Relaxed structures from a DFT study of the gas-phase reaction Si(CH3)2(N(CH3)2)2 + B(OH)(OSiH3)2 → Si(CH3)2(N(CH3)2)(OB(OSiH3)2) + HN(CH3)2; second reactant: a molecular model of boron's hydroxyl, surface modeled: silica

They can include metastable forms and fragments. Learned potentials proposed many of the starting structures.

A free molecule (1 B, 4 C, 18 H, 1 N, 3 O and 3 Si atoms, singlet), relaxed in ωB97X-D3(BJ):
30
pbc="F F F"
C -0.676 -2.054 1.45
H -0.974 -1.319 2.209
H -1.522 -2.165 0.745
H -0.53 -3.027 1.956
N 0.541 -1.64 0.778
C 0.96 -2.573 -0.25
H 0.199 -2.683 -1.048
H 1.896 -2.242 -0.723
H 1.139 -3.577 0.178
Si 1.116 -0.026 0.789
C 0.62 0.828 2.366
H -0.47 0.962 2.432
H 1.082 1.828 2.399
H 0.959 0.269 3.252
C 2.956 0.021 0.521
H 3.308 1.063 0.573
H 3.241 -0.37 -0.468
H 3.486 -0.562 1.29
O 0.512 0.877 -0.496
B -0.784 1.072 -0.852
O -1.085 1.771 -1.998
Si 0.024 2.419 -3.046
H -0.752 3.062 -4.133
H 0.891 1.356 -3.614
H 0.861 3.436 -2.362
O -1.813 0.58 -0.087
Si -3.433 0.665 -0.41
H -3.746 -0.004 -1.697
H -3.89 2.076 -0.453
H -4.116 -0.046 0.698

The products' complex (1 B, 6 C, 25 H, 2 N, 3 O and 3 Si atoms, singlet), relaxed in ωB97X-D3(BJ):
40
pbc="F F F"
C 0.681 1.583 2.05
H 0.87 1.122 3.028
H -0.403 1.656 1.898
H 1.137 2.584 2.019
N 1.252 0.719 1
C 2.71 0.57 1.144
H 2.914 0.008 2.066
H 3.097 0.003 0.29
H 3.199 1.555 1.195
Si -1.427 0.114 -0.894
C -1.645 -1.32 -2.063
H -0.713 -1.89 -2.186
H -2.405 -2.007 -1.659
H -1.983 -0.983 -3.056
C -3.058 0.969 -0.606
H -2.987 1.756 0.161
H -3.457 1.419 -1.529
H -3.789 0.228 -0.246
N -0.265 1.257 -1.552
C -0.598 2.668 -1.664
H -1.129 2.909 -2.607
H 0.319 3.286 -1.64
H -1.235 2.989 -0.828
C 0.651 0.819 -2.597
H 0.209 0.899 -3.61
H 1.568 1.436 -2.589
H 0.953 -0.223 -2.427
O -0.905 -0.397 0.574
H 1.019 1.127 0.086
B 0.452 -0.74 0.901
O 1.143 -1.447 -0.156
Si 1.666 -2.988 -0.012
H 2.056 -3.44 -1.376
H 2.864 -3.094 0.867
H 0.614 -3.904 0.504
O 0.577 -1.376 2.184
Si -0.7 -1.848 3.094
H -1.612 -2.772 2.372
H -0.146 -2.557 4.279
H -1.49 -0.684 3.584

The reactants' complex (1 B, 6 C, 25 H, 2 N, 3 O and 3 Si atoms, singlet), relaxed in ωB97X-D3(BJ):
40
pbc="F F F"
C -0.924 0.533 -1.954
H -1.341 1.121 -2.793
H -1.521 -0.394 -1.858
H -1.068 1.116 -1.033
N 0.485 0.256 -2.169
C 0.745 -0.468 -3.395
H 0.243 -1.456 -3.412
H 1.822 -0.635 -3.532
H 0.381 0.099 -4.273
Si 1.607 0.456 -0.887
C 3.346 0.269 -1.55
H 3.545 -0.734 -1.958
H 3.557 1.008 -2.339
H 4.065 0.44 -0.732
C 1.399 2.118 -0.071
H 2.247 2.344 0.596
H 0.476 2.172 0.524
H 1.364 2.903 -0.843
N 1.315 -0.773 0.349
C 1.898 -0.569 1.672
H 1.672 0.443 2.034
H 1.463 -1.285 2.39
H 2.997 -0.71 1.681
C 1.493 -2.148 -0.116
H 2.56 -2.44 -0.171
H 0.981 -2.852 0.561
H 1.05 -2.264 -1.117
O -1.313 -1.131 1.042
H -0.392 -0.884 0.746
B -2.035 -0.113 1.564
O -3.325 -0.34 1.994
Si -4.133 -1.783 1.933
H -4.267 -2.254 0.532
H -5.481 -1.535 2.501
H -3.437 -2.814 2.743
O -1.526 1.164 1.68
Si -2.327 2.479 2.285
H -3.54 2.776 1.484
H -1.38 3.618 2.187
H -2.702 2.269 3.706
